Relaxed crystal structures

BaAl2Se4 (P4/nbm), relaxed in r2SCAN+rVV10:
{"group": "P4/nbm", "origin": 2, "cell": {"a": 8.032, "c": 6.177}, "sites": [["Ba", "2a", 0.25, 0.25, 0], ["Al", "2c", 0.75, 0.25, 0], ["Al", "2d", 0.75, 0.25, 0.5], ["Se", "8m", 0.5884, 0.4116, 0.2504]]}

SrAl2Se4 (I422), relaxed in r2SCAN+rVV10:
{"group": "I422", "cell": {"a": 7.754, "c": 6.16}, "sites": [["Sr", "2a", 0, 0, 0], ["Al", "4c", 0, 0.5, 0], ["Se", "8j", 0.1673, 0.6673, 0.25]]}

RaAl2Se4 (I422), relaxed in r2SCAN+rVV10:
{"group": "I422", "cell": {"a": 8.228, "c": 6.161}, "sites": [["Ra", "2a", 0, 0, 0], ["Al", "4c", 0, 0.5, 0], ["Se", "8j", 0.1579, 0.6579, 0.25]]}
